Relaxed surfaces of Sc5Se3 (Pnma)

Miller indices refer to the conventional cell with roughly a = 10.6 Å, b = 8.2 Å, c = 7.3 Å. A slab's termination, or an adsorbate's site, needn't be the most stable one. Unless it was free, the lattice is the bulk crystal's, which may come from another functional.

A (321) slab (100 Sc and 60 Se atoms), relaxed in r2SCAN+rVV10 with the first 54 atoms held:
160
Lattice="15.1399 0 0 -2.5248 16.3948 0 0 0 28.2732" pbc="T T F"
Se 2.004 11.154 11.821
Sc 11.25 12.97 11.776
Se 3.208 2.894 11.888
Sc 5.379 14.162 11.875
Sc 8.895 4.02 12.014
Sc 0.613 6.69 12.308
Sc 10.059 7.581 12.278
Se -1.698 11.636 12.438
Sc 8.936 15.862 12.479
Se 6.228 11.691 12.802
Sc 13.793 2.077 12.869
Sc -1.178 14.318 12.911
Se 6.387 4.704 12.978
Sc 3.679 0.533 13.301
Se 14.313 4.759 13.342
Sc 2.556 8.814 13.502
Sc 12.002 9.705 13.472
Sc 3.72 12.374 13.766
Sc 7.236 2.233 13.905
Se 9.407 13.501 13.892
Sc 1.365 3.424 14.003
Se 10.611 5.24 13.958
Se 7.827 8.051 13.996
Sc 5.303 6.901 14.103
Sc 12.838 6.895 14.067
Sc 8.857 10.644 14.118
Se 6.507 16.186 14.063
Se 2.659 6.049 14.21
Sc 0.309 11.592 14.156
Sc 3.862 15.335 14.17
Sc 11.468 15.34 14.206
Se 1.079 0.6 14.315
Sc 10.325 2.416 14.27
Se 1.338 14.184 14.277
Sc 4.454 3.607 14.368
Se -0.242 8.735 14.381
Sc 5.445 9.861 14.508
Sc 12.303 12.53 14.802
Sc 6.609 13.421 14.772
Se 12.517 1.082 14.931
Sc 8.011 5.307 14.973
Se 5.303 1.137 15.295
Sc 13.037 3.763 15.404
Sc 10.343 7.918 15.363
Se 2.937 10.544 15.472
Sc 0.229 6.373 15.794
Se 10.863 10.599 15.836
Sc -0.894 14.654 15.995
Sc 8.552 15.545 15.965
Sc 2.795 1.82 16.259
Se 8.482 2.946 16.386
Sc 3.786 8.074 16.399
Sc 13.055 9.265 16.497
Se 7.161 11.081 16.452
Se 5.016 0.118 7.334
Sc 5.652 2.602 7.903
Se 10.723 9.292 7.917
Sc 10.224 0.338 8.293
Sc 1.4 14.401 8.516
Sc 6.746 13.445 8.691
Sc 7.862 4.994 8.751
Sc 11.59 6.99 8.871
Se 1.053 1.723 8.965
Se 8.175 2.228 9.01
Se 13.205 4.65 8.999
Se -0.116 9.843 9.047
Sc 2.083 11.42 9.028
Sc 9.604 11.484 9.012
Se 11.977 12.803 9.069
Sc 4.421 16.134 9.13
Sc 10.732 3.452 9.176
Se 6.975 10.612 9.225
Sc 2.979 3.642 9.267
Se 5.248 5.159 9.302
Sc 5.523 8.046 9.267
Sc 8.695 8.215 9.309
Sc -2.048 15.272 9.317
Se 3.99 13.392 9.382
Sc 9.785 14.613 9.438
Sc -0.607 7.14 9.495
Sc 13.294 1.513 9.729
Sc 4 0.87 9.768
Se 1.717 5.933 9.882
Sc 12.335 9.981 9.971
Sc -0.534 12.586 10.189
Se 9.799 5.785 10.311
Sc 2.352 8.526 10.364
Se 7.349 15.265 10.476
Sc 0.139 3.906 10.833
Sc 4.63 11.103 10.795
Se 0.097 15.3 10.847
Sc 6.082 2.961 10.931
Sc 7.212 6.51 11.287
Se 12.769 7.703 11.418
Sc 8.143 12.793 11.389
Sc 8.776 1.078 11.53
Sc 2.271 13.946 11.523
Se 11.495 15.803 11.491
Sc 1.119 1.07 11.587
Se 11.222 2.28 11.59
Sc 12.285 4.847 11.601
Sc 3.752 5.743 11.637
Se 9.949 10.407 11.556
Se 6.118 0.207 11.722
Sc 7.306 9.445 11.693
Sc -0.247 9.473 11.744
Se 4.748 8.335 11.848
Se 4.417 13.9 16.425
Sc 9.412 12.762 16.53
Sc 7.938 0.098 16.636
Se 5.572 5.634 16.551
Sc 1.86 12.791 16.58
Sc 14.545 0.993 16.672
Se 0.468 3.56 16.684
Sc 2.914 4.762 16.743
Sc 10.571 4.77 16.686
Se -0.784 11.828 16.717
Se 12.81 6.433 16.782
Sc 6.895 8.289 16.75
Sc 1.022 9.442 16.884
Se 11.536 14.532 16.855
Sc 1.953 15.725 16.987
Sc 5.608 2.88 17.343
Sc 11.551 1.934 17.44
Se 9.068 6.935 17.426
Sc 4.535 11.132 17.479
Se 1.816 6.97 17.797
Sc 6.813 13.709 17.909
Se 1.891 0.056 17.963
Sc 9.699 9.649 18.084
Sc 11.97 12.254 18.302
Se 7.449 16.303 18.391
Sc 13.536 4.328 18.544
Sc 7.69 4.97 18.505
Sc -0.62 7.622 18.835
Sc 9.772 15.096 18.778
Se 5.175 8.843 18.891
Se 6.442 0.681 18.971
Sc 8.71 2.199 19.006
Sc 11.213 6.964 18.957
Se 2.191 11.623 19.048
Sc 0.47 14.02 18.964
Sc 3.643 14.189 19.006
Sc 0.958 2.388 19.097
Sc 4.745 6.101 19.143
Se 12.328 9.432 19.204
Sc 7.082 10.815 19.245
Se 9.281 12.392 19.226
Se 13.625 1.19 19.274
Se 3.515 3.613 19.263
Se 10.637 4.117 19.308
Sc -0.439 10.751 19.261
Sc 12.715 15.246 19.402
Sc 3.828 0.846 19.522
Sc 2.419 8.79 19.582
Sc 7.765 7.834 19.757
Sc 1.466 5.502 19.98
Sc 6.038 3.238 20.37
Se -1.557 12.944 20.356
Se 6.674 5.723 20.94

A (111) slab (60 Sc and 36 Se atoms), relaxed in r2SCAN+rVV10 with the first 36 atoms held:
96
Lattice="10.8844 0 0 4.7988 11.8301 0 0 0 29.0614" pbc="T T F"
Se 11.243 1.812 11.934
Se 9.894 5.382 11.938
Sc 7.06 5.038 11.997
Sc 6.029 8.092 12.257
Sc 3.568 6.207 12.739
Sc 13.422 9.26 12.999
Se 4.441 0.657 13.062
Se 10.588 8.916 13.058
Sc 7.98 10.193 13.478
Sc 9.462 0.646 13.589
Se 7.576 2.686 13.672
Sc 11.663 6.459 13.788
Se 5.146 10.346 13.792
Sc 1.904 1.29 13.986
Sc 4.707 3.117 13.988
Sc 11.471 11.476 13.995
Se 5.8 6.037 14.104
Sc 8.337 7.156 14.08
Sc 10.149 3.607 14.24
Se 2.133 4.115 14.406
Se 13.55 7.715 15.397
Sc 5.534 8.223 15.563
Sc 7.347 4.674 15.724
Se 9.883 5.793 15.7
Sc 4.212 0.354 15.808
Sc 10.976 8.713 15.815
Sc 13.779 10.541 15.818
Se 10.537 1.484 16.012
Sc 4.02 5.372 16.016
Se 8.108 9.144 16.132
Sc 6.221 11.184 16.215
Sc 7.703 1.637 16.325
Se 5.095 2.914 16.746
Se 11.243 11.173 16.741
Sc 2.261 2.57 16.804
Sc 12.115 5.624 17.064
Sc 10.585 10.684 7.528
Se 9.062 3.207 8.136
Sc 8.33 8.77 8.165
Sc 7.363 11.617 8.294
Se 15.282 11.32 8.352
Sc 3.381 3.096 8.687
Sc 8.071 0.818 8.84
Se 5.164 1.03 9.048
Se 12.461 5.062 8.965
Sc 5.518 8.949 8.958
Sc 11.362 2.134 9.142
Sc 6.621 3.8 9.102
Se 10.742 8.392 9.081
Sc 9.674 5.523 9.25
Sc 13.146 9.696 9.257
Se 7.008 6.526 9.479
Sc 4.196 5.988 9.577
Se 7.473 10.109 10.603
Sc 10.326 10.617 10.686
Sc 12.17 7.134 10.914
Se 3.777 8.245 10.875
Sc 2.891 1.186 11.016
Sc 8.998 2.867 10.982
Sc 4.907 11.171 11.067
Sc 8.863 7.809 11.192
Se 4.436 3.898 11.256
Sc 6.247 1.818 11.439
Se 12.867 11.567 11.37
Sc 12.517 4.09 11.55
Sc 9.669 3.714 17.53
Se 5.811 6.426 17.858
Sc 8.664 6.783 17.856
Se 4.464 9.992 17.859
Sc 3.181 7.723 18.271
Se 2.786 0.289 18.437
Sc 9.435 10.062 18.374
Se 11.247 7.947 18.56
Sc 6.902 3.98 18.699
Sc 10.835 0.63 18.797
Sc 6.71 8.987 18.818
Sc 12.807 10.635 18.783
Sc 3.529 4.684 18.9
Se 11.879 3.56 18.962
Sc 5.274 1.238 19.147
Se 8.24 1.655 19.124
Sc 11.5 5.848 20.221
Se 8.655 5.411 20.346
Sc 2.606 2.264 20.572
Sc 6.025 6.391 20.558
Se 5.104 3.464 20.712
Sc 9.089 8.091 20.703
Sc 4.343 9.691 20.652
Sc 9.939 2.97 20.757
Se 10.579 10.86 20.788
Se 3.219 6.755 20.855
Sc 7.673 11.078 20.901
Sc 12.33 8.757 21.134
Sc 8.545 0.166 21.378
Se 0.405 0.688 21.503
Se 6.663 8.712 21.676

A (410) slab (100 Sc and 60 Se atoms), relaxed in r2SCAN+rVV10:
160
Lattice="7.2271 0 0 0 34.2134 0 0 0 26.6898" pbc="T T F"
Se 2.917 5.144 7.348
Se 0.697 22.25 7.348
Se 3.063 15.962 7.629
Se 0.551 33.069 7.629
Sc 0.106 5.083 7.699
Sc 3.508 22.19 7.699
Sc 1.324 13.93 7.784
Sc 2.29 31.037 7.784
Sc 4.737 3.289 7.932
Sc 1.935 7.528 7.904
Se 6.67 11.851 7.866
Sc 6.104 20.396 7.932
Sc 1.679 24.635 7.904
Se 4.171 28.958 7.866
Sc 4.792 13.897 8.381
Sc 6.049 31.004 8.381
Sc 2.484 0.733 8.543
Se 3.994 9.108 8.457
Sc 1.13 17.84 8.543
Se 6.847 26.215 8.457
Sc 6.696 8.971 8.729
Sc 1.923 10.779 8.685
Sc 4.144 26.078 8.729
Sc 1.691 27.885 8.685
Se 0.322 2.642 8.867
Sc 4.811 6.471 8.915
Se 3.292 19.749 8.867
Sc 6.03 23.578 8.915
Se 6.83 15.565 9.044
Se 4.011 32.672 9.044
Sc 6.064 0.296 9.181
Sc 4.777 17.403 9.181
Se 2.827 12.953 9.893
Se 0.787 30.06 9.893
Sc 2.357 4.504 9.953
Se 0.353 6.571 10.019
Sc 1.256 21.61 9.953
Se 3.261 23.677 10.019
Sc 4.843 11.102 10.234
Sc 5.998 28.208 10.234
Sc 0.078 13.018 10.276
Sc 2.301 15.548 10.346
Sc 3.535 30.125 10.276
Sc 1.313 32.655 10.346
Se 3.97 2.28 10.405
Se 6.871 19.387 10.405
Sc 6.042 4.18 10.724
Sc 4.799 21.287 10.724
Sc 2.523 8.381 10.804
Sc 1.09 25.487 10.804
Se 0.381 10.345 11.134
Se 3.232 27.452 11.134
Sc 1.252 1.393 11.28
Sc 2.362 18.499 11.28
Sc 4.808 14.124 11.452
Sc 7.093 16.871 11.52
Sc 6.032 31.231 11.452
Sc 3.748 33.978 11.52
Se 4.062 6.031 11.577
Se 6.779 23.137 11.577
Sc 6.086 8.126 11.765
Se 4.42 16.73 11.764
Sc 4.755 25.232 11.765
Se 6.421 33.837 11.764
Sc 2.376 12.175 12.401
Sc 1.238 29.282 12.401
Se 0.752 3.66 12.463
Se 2.861 20.767 12.463
Se 0.383 14.387 12.609
Se 3.231 31.493 12.609
Se 4.038 9.922 12.723
Se 6.803 27.029 12.723
Sc 3.447 3.557 12.762
Sc 1.302 6.195 12.756
Sc 0.167 20.664 12.762
Sc 2.312 23.302 12.756
Sc 5.919 1.858 13.083
Sc 6.108 11.861 13.137
Sc 4.922 18.965 13.083
Sc 4.732 28.968 13.137
Sc 1.308 9.123 13.607
Sc 2.495 16.227 13.553
Sc 2.305 26.23 13.607
Sc 1.119 33.333 13.553
Sc 5.925 4.786 13.934
Sc 3.78 7.424 13.928
Sc 4.915 21.892 13.934
Sc 7.06 24.531 13.928
Se 3.189 1.059 13.966
Se 0.424 18.166 13.966
Se 3.997 13.701 14.081
Se 6.844 30.808 14.081
Se 6.475 7.321 14.227
Se 4.366 24.428 14.227
Sc 5.989 15.912 14.289
Sc 4.852 33.019 14.289
Sc 1.141 2.855 14.924
Se 0.806 11.358 14.926
Sc 2.472 19.962 14.924
Se 2.807 28.465 14.926
Se 3.165 4.95 15.113
Se 0.448 22.057 15.113
Sc 3.479 11.217 15.17
Sc 1.195 13.963 15.238
Sc 0.134 28.324 15.17
Sc 2.419 31.07 15.238
Sc 5.976 9.588 15.41
Sc 4.865 26.695 15.41
Se 6.846 0.636 15.556
Se 3.995 17.743 15.556
Sc 4.704 2.6 15.886
Sc 6.137 19.707 15.886
Sc 1.185 6.801 15.966
Sc 2.428 23.908 15.966
Se 3.257 8.701 16.285
Sc 5.915 12.54 16.344
Se 0.356 25.807 16.285
Sc 4.926 29.647 16.344
Sc 3.692 15.069 16.414
Sc 7.149 32.176 16.414
Sc 1.23 16.986 16.456
Sc 2.384 34.093 16.456
Se 6.874 4.41 16.671
Sc 4.87 6.477 16.737
Se 3.966 21.517 16.671
Sc 5.971 23.584 16.737
Se 6.441 15.135 16.797
Se 4.4 32.242 16.797
Sc 1.163 10.685 17.509
Sc 2.451 27.792 17.509
Se 3.217 12.523 17.645
Se 0.397 29.629 17.645
Sc 2.416 4.51 17.775
Se 6.906 8.339 17.823
Sc 1.197 21.616 17.775
Se 3.935 25.445 17.823
Sc 5.304 0.202 18.005
Sc 0.531 2.01 17.961
Sc 5.536 17.309 18.005
Sc 3.083 19.116 17.961
Sc 4.743 10.248 18.146
Sc 6.097 27.355 18.146
Se 3.233 1.873 18.233
Se 0.38 18.98 18.233
Sc 1.179 14.19 18.309
Sc 2.435 31.297 18.309
Sc 5.292 3.453 18.786
Sc 2.49 7.692 18.757
Se 3.057 16.236 18.824
Sc 5.548 20.559 18.786
Sc 1.123 24.799 18.757
Se 0.557 33.343 18.824
Sc 4.937 14.158 18.906
Sc 5.903 31.264 18.906
Sc 7.121 5.898 18.991
Sc 3.72 23.005 18.991
Se 6.676 12.125 19.061
Se 4.164 29.232 19.061
Se 4.31 5.837 19.342
Se 6.53 22.944 19.342

A (211) slab (60 Sc and 36 Se atoms), relaxed in r2SCAN+rVV10 with the first 38 atoms held:
96
Lattice="10.8844 0 0 -1.2869 15.0851 0 0 0 26.9135" pbc="T T F"
Sc 1.895 13.987 11.22
Se 4.441 1.209 11.557
Sc 1.261 8.04 11.59
Se -0.94 14.032 11.566
Sc 7.06 5.701 11.943
Se 3.797 9.109 11.924
Se 9.894 6.046 11.997
Sc 9.462 1.03 12.052
Sc 8.819 8.608 12.089
Sc 5.386 15.039 12.119
Se 7.464 11.026 12.249
Sc 1.904 1.514 12.634
Sc -0.551 11.455 12.569
Se 7.576 2.938 12.781
Sc 3.568 6.572 13.019
Sc 4.891 11.84 12.964
Sc 4.707 3.245 13.218
Sc 6.029 8.513 13.163
Se 2.022 12.147 13.401
Sc 7.693 13.571 13.548
Sc 10.149 3.63 13.614
Se 2.133 4.059 13.933
Sc 4.212 0.046 14.063
Sc 0.779 6.477 14.093
Sc 0.135 14.055 14.13
Se -0.296 9.039 14.185
Sc 2.538 9.384 14.239
Se 5.8 5.977 14.258
Se 10.537 1.053 14.616
Sc 8.337 7.045 14.592
Se 5.157 13.876 14.625
Sc 7.703 1.098 14.962
Sc 7.98 10.115 14.99
Se 5.146 10.16 15.336
Se 9.239 12.422 15.327
Sc 7.347 4.168 15.36
Se 9.883 5.237 15.694
Se 5.095 2.174 15.767
Se 9.001 5.076 7.637
Sc 8.076 2.609 7.853
Se 5.282 2.86 7.854
Sc 3.471 4.933 8.209
Sc 1.025 9.416 8.311
Sc 0.47 3.9 8.374
Se 3.673 9.901 8.377
Sc 2.811 12.444 8.361
Se 1.411 14.747 8.554
Sc 6.609 5.426 8.83
Sc 8.537 10.19 8.883
Se 1.507 6.711 8.995
Sc 5.426 0.27 9.078
Sc 0.123 0.626 9.184
Sc -0.139 12.378 9.323
Sc 9.622 6.977 9.407
Se 8.112 0.63 9.637
Sc 2.902 2.275 9.622
Sc 4.053 7.53 9.82
Se 7.009 7.958 10.022
Sc 5.584 10.4 10.218
Sc 9.03 4.022 10.322
Sc 7.517 13.085 10.348
Sc 6.285 2.797 10.398
Se -0.295 9.889 10.502
Se 4.463 12.927 10.451
Se 4.483 4.933 10.847
Sc 2.247 10.9 10.818
Se 0.368 2.656 10.852
Sc 1.653 4.956 11.169
Sc 2.186 1.887 15.826
Sc 3.985 4.781 15.78
Sc 3.34 12.272 15.766
Sc 0.585 11.101 15.891
Se 2.602 7.181 16.119
Sc 5.556 7.564 16.349
Se 1.503 14.303 16.472
Sc 6.726 12.808 16.56
Sc -0.033 8.108 16.775
Sc 9.736 2.683 16.857
Sc 1.16 4.987 17.167
Se 8.092 8.375 17.185
Sc 9.605 14.284 17.192
Sc 3.02 9.666 17.351
Sc 4.022 14.869 17.365
Se 8.315 0.321 17.603
Se 5.784 5.123 17.818
Sc 8.464 5.683 17.839
Sc 9.147 11.149 17.837
Sc 6.859 2.579 17.963
Sc 6.157 10.159 17.964
Sc 3.722 3.249 18.251
Se 4.371 12.199 18.286
Se 1.13 2.62 18.351
Sc 1.575 12.467 18.446
Se 0.633 9.965 18.55
Sc 2.502 0.441 18.9
Se 4.969 1.328 19.526

A (302) slab (100 Sc and 60 Se atoms), relaxed in r2SCAN+rVV10:
160
Lattice="8.1387 0 0 0 30.2171 0 0 0 27.7297" pbc="T T F"
Sc 6.104 0.137 7.551
Se 0.061 4.525 7.991
Se 4.008 4.525 7.991
Se 6.104 14.732 8.315
Se 6.104 21.93 8.345
Sc 2.035 6.306 8.527
Se 0.012 11.23 8.474
Se 4.058 11.23 8.474
Sc 2.035 17.704 8.592
Sc 0.426 22.944 8.563
Sc 3.644 22.944 8.563
Sc 4.599 27.914 8.639
Sc 7.61 27.914 8.639
Sc 6.104 9.354 8.668
Sc 6.104 17.34 8.749
Sc 6.104 6.073 8.77
Se 2.035 20.688 8.802
Sc 0.522 14.966 8.903
Sc 3.547 14.966 8.903
Sc 2.035 2.894 9.011
Sc 6.104 2.893 8.959
Sc 2.035 9.526 9.025
Se 4.15 0.894 9.219
Se 8.058 0.894 9.219
Sc 6.104 25.135 9.282
Se 2.035 27.957 9.349
Sc 4.531 19.931 9.424
Sc 7.677 19.931 9.424
Sc 2.035 25.313 9.514
Sc 6.104 12.468 9.736
Se 0 7.738 9.816
Se 4.07 7.738 9.816
Sc 2.035 12.381 9.974
Se 0.088 17.27 10.483
Se 3.981 17.27 10.483
Sc 6.104 29.881 10.849
Sc 0.501 5.07 10.859
Sc 3.568 5.07 10.859
Se 6.104 27.247 10.86
Sc 2.035 30.087 10.888
Se 6.104 4.469 11.034
Sc 4.575 10.239 11.116
Sc 7.633 10.239 11.116
Sc 6.104 22.117 11.121
Se 0.052 24.062 11.07
Se 4.018 24.062 11.07
Sc 2.035 22.119 11.227
Sc 6.104 15.363 11.327
Sc 2.035 18.973 11.362
Sc 2.035 15.576 11.544
Sc 0.487 27.189 11.539
Sc 3.582 27.189 11.539
Se 2.035 2.912 11.63
Se 4.098 13.445 11.567
Se 8.11 13.445 11.567
Sc 6.104 18.657 11.606
Sc 6.104 7.342 11.676
Sc 4.563 2.214 11.78
Sc 7.645 2.214 11.78
Se 2.035 10.251 11.772
Sc 2.035 7.591 11.859
Se 4.123 20.414 12.396
Se 8.085 20.414 12.396
Sc 6.104 25.121 12.534
Sc 2.035 24.945 12.791
Se 0.059 29.685 12.87
Se 4.01 29.685 12.87
Sc 6.104 12.15 13.218
Se 6.104 9.488 13.265
Sc 2.035 12.375 13.319
Se 0.057 6.357 13.459
Se 4.012 6.357 13.459
Se 6.104 16.842 13.543
Sc 0.471 17.677 13.556
Sc 3.599 17.677 13.556
Sc 2.035 1.211 13.748
Sc 6.104 4.342 13.667
Sc 2.035 4.449 13.782
Sc 4.561 22.866 13.75
Sc 7.647 22.866 13.75
Sc 6.104 27.913 13.947
Sc 6.104 0.934 13.982
Sc 0.492 9.495 13.98
Sc 3.577 9.495 13.98
Sc 2.035 28.019 14.063
Sc 4.54 14.685 14.174
Sc 7.668 14.685 14.174
Se 2.035 15.519 14.187
Se 4.127 26.004 14.271
Se 8.081 26.004 14.271
Sc 6.104 19.986 14.411
Sc 2.035 20.212 14.512
Se 2.035 22.873 14.464
Se 4.128 2.677 14.859
Se 8.08 2.677 14.859
Sc 6.104 7.417 14.939
Sc 2.035 7.24 15.196
Se 0.054 11.948 15.334
Se 4.016 11.948 15.334
Sc 6.104 24.77 15.871
Sc 0.494 30.147 15.949
Sc 3.575 30.147 15.949
Se 6.104 22.11 15.958
Sc 2.035 13.704 16.124
Sc 2.035 25.02 16.053
Se 6.104 29.45 16.1
Sc 4.557 5.173 16.191
Sc 7.651 5.173 16.191
Sc 6.104 16.786 16.186
Se 0.029 18.916 16.163
Se 4.04 18.916 16.163
Sc 6.104 13.389 16.368
Sc 2.035 16.998 16.402
Sc 6.104 10.243 16.502
Sc 2.035 10.244 16.608
Sc 0.506 22.122 16.614
Sc 3.563 22.122 16.614
Se 4.121 8.3 16.659
Se 8.087 8.3 16.659
Se 2.035 27.893 16.696
Sc 6.104 2.274 16.842
Sc 2.035 2.481 16.881
Se 2.035 5.114 16.869
Sc 4.57 27.292 16.871
Sc 7.638 27.292 16.871
Se 4.158 15.092 17.247
Se 8.05 15.092 17.247
Sc 6.104 19.98 17.756
Se 0 24.623 17.914
Se 4.069 24.623 17.914
Sc 2.035 19.893 17.993
Sc 6.104 7.049 18.216
Sc 0.461 12.43 18.306
Sc 3.608 12.43 18.306
Se 6.104 4.404 18.381
Sc 2.035 7.226 18.448
Se 0.08 1.25 18.51
Se 3.989 1.25 18.51
Sc 6.104 22.836 18.705
Sc 6.104 29.467 18.718
Sc 4.591 17.396 18.826
Sc 7.617 17.396 18.826
Sc 2.035 29.469 18.77
Se 6.104 11.674 18.927
Sc 2.035 15.022 18.981
Sc 2.035 26.289 18.96
Sc 0.529 4.447 19.09
Sc 3.54 4.447 19.09
Sc 6.104 14.658 19.138
Sc 2.035 23.008 19.062
Sc 4.495 9.418 19.167
Sc 7.713 9.418 19.167
Sc 6.104 26.055 19.202
Se 4.081 21.132 19.255
Se 8.127 21.132 19.255
Se 2.035 10.432 19.385
Se 2.035 17.629 19.414
Se 4.131 27.837 19.738
Se 8.077 27.837 19.738
Sc 2.035 2.008 20.179

A (301) slab (80 Sc and 48 Se atoms), relaxed in r2SCAN+rVV10:
128
Lattice="8.1387 0 0 0 24.1004 0 0 0 27.3468" pbc="T T F"
Se 2.035 3.514 7.402
Sc 0.34 5.532 7.615
Sc 3.729 5.532 7.615
Se 0.049 23.615 7.743
Se 4.02 23.615 7.743
Se 4.093 19.816 7.842
Se 8.115 19.816 7.842
Se 6.104 15.679 7.948
Sc 6.104 21.705 8.126
Sc 2.035 21.769 8.212
Sc 2.035 1.116 8.65
Sc 0.52 15.49 8.575
Sc 3.549 15.49 8.575
Sc 6.104 13.105 8.739
Sc 2.035 12.829 8.844
Sc 6.104 18.233 8.836
Sc 6.104 0.784 8.914
Sc 6.104 7.492 8.917
Sc 2.035 18.304 8.94
Sc 4.589 10.402 8.989
Sc 7.619 10.402 8.989
Sc 2.035 7.647 9.148
Sc 6.104 4.16 9.734
Se 2.035 10.271 9.836
Sc 2.035 4.108 10.055
Se 0.057 5.985 10.272
Se 4.012 5.985 10.272
Se 4.111 2.126 10.4
Se 8.097 2.126 10.4
Sc 4.543 20.294 10.576
Sc 7.666 20.294 10.576
Se 6.104 22.651 10.564
Sc 0.492 23.335 10.609
Sc 3.578 23.335 10.609
Se 4.078 13.448 10.679
Se 8.13 13.448 10.679
Se 0.063 17.369 10.664
Se 4.006 17.369 10.664
Se 2.035 21.106 10.744
Se 6.104 9.124 11.005
Sc 6.104 15.327 10.971
Sc 2.035 15.397 11.315
Sc 0.496 8.894 11.64
Sc 3.573 8.894 11.64
Sc 6.104 11.677 11.735
Sc 6.104 6.583 11.972
Sc 2.035 11.834 11.978
Sc 6.104 1.088 12.053
Sc 2.035 18.721 12.1
Sc 2.035 6.359 12.183
Sc 6.104 18.369 12.21
Sc 2.035 1.343 12.268
Sc 4.544 4.06 12.415
Sc 7.664 4.06 12.415
Sc 6.104 21.718 13.033
Se 2.035 3.837 13.164
Sc 2.035 21.781 13.248
Se 0.076 23.728 13.445
Se 3.993 23.728 13.445
Sc 4.544 13.787 13.491
Sc 7.664 13.787 13.491
Se 6.104 16.043 13.522
Se 4.118 19.739 13.641
Se 8.09 19.739 13.641
Se 0.049 10.863 13.705
Se 4.02 10.863 13.705
Se 2.035 14.559 13.825
Se 4.145 6.874 13.902
Se 8.063 6.874 13.902
Sc 0.474 16.815 13.856
Sc 3.595 16.815 13.856
Sc 6.104 8.821 14.099
Se 6.104 2.665 14.182
Sc 2.035 8.884 14.314
Sc 0.474 2.441 14.932
Sc 3.595 2.441 14.932
Sc 6.104 5.159 15.079
Sc 2.035 12.233 15.136
Sc 6.104 0.143 15.164
Sc 6.104 11.881 15.246
Sc 2.035 5.414 15.294
Sc 6.104 18.768 15.369
Sc 2.035 24.019 15.375
Sc 2.035 18.925 15.612
Sc 4.565 21.708 15.707
Sc 7.643 21.708 15.707
Sc 6.104 15.205 16.032
Se 2.035 21.478 16.342
Sc 2.035 15.275 16.375
Se 6.104 9.497 16.603
Sc 4.561 7.267 16.738
Sc 7.647 7.267 16.738
Se 4.132 13.234 16.682
Se 8.076 13.234 16.682
Se 0.009 17.155 16.668
Se 4.06 17.155 16.668
Se 2.035 7.951 16.782
Sc 0.473 10.308 16.771
Sc 3.596 10.308 16.771
Se 0.042 4.376 16.947
Se 4.027 4.376 16.947
Se 4.127 0.517 17.075
Se 8.081 0.517 17.075
Sc 6.104 2.394 17.291
Se 6.104 20.331 17.511
Sc 2.035 2.342 17.613
Sc 6.104 22.955 18.199
Sc 2.035 5.718 18.433
Sc 6.104 12.299 18.406
Sc 0.52 20.201 18.357
Sc 3.549 20.201 18.357
Sc 2.035 23.11 18.43
Sc 2.035 12.369 18.51
Sc 6.104 17.773 18.503
Sc 2.035 17.497 18.608
Sc 6.104 5.386 18.697
Sc 4.59 15.112 18.771
Sc 7.618 15.112 18.771
Sc 6.104 8.833 19.134
Sc 2.035 8.897 19.22
Se 2.035 14.924 19.399
Se 0.024 10.786 19.505
Se 4.045 10.786 19.505
Se 4.118 6.987 19.604
Se 8.09 6.987 19.604
Sc 4.409 0.97 19.732
Sc 7.799 0.97 19.732
Se 6.104 2.988 19.945
